Relaxed crystal structures

Ba2YNbO6 (Fm-3m), relaxed in r2SCAN:
{"group": "Fm-3m", "cell": {"a": 8.46}, "sites": [["Ba", "8c", 0.25, 0.25, 0.25], ["Y", "4a", 0, 0, 0], ["Nb", "4b", 0.5, 0.5, 0.5], ["O", "24e", 0.2641, 0, 0]]}

Ba2LaNbO6 (C2/m), relaxed in r2SCAN:
{"group": "I2/m", "cell": {"a": 6.171, "b": 6.093, "c": 8.613, "beta": 90.74}, "sites": [["Ba", "4i", 0.5071, 0, 0.2478], ["La", "2a", 0, 0, 0], ["Nb", "2c", 0, 0, 0.5], ["O", "4i", 0.0722, 0, 0.2737], ["O", "8j", 0.275, 0.2687, -0.04]]}

Ba2LaTaO6 (C2/m), relaxed in r2SCAN:
{"group": "I2/m", "cell": {"a": 6.168, "b": 6.096, "c": 8.615, "beta": 90.69}, "sites": [["Ba", "4i", 0.5067, 0, 0.2479], ["La", "2a", 0, 0, 0], ["Ta", "2c", 0, 0, 0.5], ["O", "4i", 0.0709, 0, 0.2738], ["O", "8j", 0.2751, 0.2691, -0.039]]}

Ra2LaTaO6 (C2/m), relaxed in r2SCAN:
{"group": "I2/m", "cell": {"a": 6.213, "b": 6.177, "c": 8.732, "beta": 90.15}, "sites": [["Ra", "4i", 0.5015, 0, 0.2493], ["La", "2a", 0, 0, 0], ["Ta", "2c", 0, 0, 0.5], ["O", "4i", 0.0406, 0, 0.2725], ["O", "8j", 0.2734, 0.271, -0.0212]]}

Ra2AcTaO6 (C2/m), relaxed in r2SCAN:
{"group": "I2/m", "cell": {"a": 6.311, "b": 6.235, "c": 8.824, "beta": 90.61}, "sites": [["Ra", "4i", 0.5049, 0, 0.2478], ["Ac", "2a", 0, 0, 0], ["Ta", "2c", 0, 0, 0.5], ["O", "4i", 0.0609, 0, 0.2773], ["O", "8j", 0.2788, 0.273, -0.0334]]}

Ba2LuNbO6 (Fm-3m), relaxed in r2SCAN:
{"group": "Fm-3m", "cell": {"a": 8.386}, "sites": [["Ba", "8c", 0.25, 0.25, 0.25], ["Lu", "4a", 0, 0, 0], ["Nb", "4b", 0.5, 0.5, 0.5], ["O", "24e", 0.2619, 0, 0]]}

Ba2LuTaO6 (Fm-3m), relaxed in r2SCAN:
{"group": "Fm-3m", "cell": {"a": 8.385}, "sites": [["Ba", "8c", 0.25, 0.25, 0.25], ["Lu", "4a", 0, 0, 0], ["Ta", "4b", 0.5, 0.5, 0.5], ["O", "24e", 0.2621, 0, 0]]}

Ra2YNbO6 (Fm-3m), relaxed in r2SCAN:
{"group": "Fm-3m", "cell": {"a": 8.541}, "sites": [["Ra", "8c", 0.25, 0.25, 0.25], ["Y", "4a", 0, 0, 0], ["Nb", "4b", 0.5, 0.5, 0.5], ["O", "24e", 0.2649, 0, 0]]}

Ba2YTaO6 (I4/m), relaxed in r2SCAN:
{"group": "I4/m", "cell": {"a": 5.966, "c": 8.479}, "sites": [["Ba", "4d", 0, 0.5, 0.25], ["Y", "2a", 0, 0, 0], ["Ta", "2b", 0, 0, 0.5], ["O", "4e", 0, 0, 0.2645], ["O", "8h", 0.24, 0.2894, 0]]}

Ra2LaNbO6 (C2/m), relaxed in r2SCAN:
{"group": "I2/m", "cell": {"a": 6.214, "b": 6.176, "c": 8.733, "beta": 90.17}, "sites": [["Ra", "4i", 0.5017, 0, 0.2492], ["La", "2a", 0, 0, 0], ["Nb", "2c", 0, 0, 0.5], ["O", "4i", 0.0425, 0, 0.2724], ["O", "8j", 0.2732, 0.2707, -0.0223]]}

Ra2LaTaO6 (I4/m), relaxed in r2SCAN:
{"group": "I4/m", "cell": {"a": 6.173, "c": 8.793}, "sites": [["Ra", "4d", 0, 0.5, 0.25], ["La", "2a", 0, 0, 0], ["Ta", "2b", 0, 0, 0.5], ["O", "4e", 0, 0, 0.272], ["O", "8h", 0.2427, 0.3021, 0]]}

Ra2LaTaO6 (R-3m), relaxed in r2SCAN:
{"group": "R-3m", "cell": {"a": 6.149, "c": 33.214}, "sites": [["Ra", "6c", 0, 0, 0.1407], ["Ra", "6c", 0, 0, 0.2947], ["La", "6c", 0, 0, 0.408], ["Ta", "3a", 0, 0, 0], ["Ta", "3b", 0, 0, 0.5], ["O", "18h", 0.1503, -0.1503, 0.4638], ["O", "18h", -0.1778, 0.1778, 0.367]]}
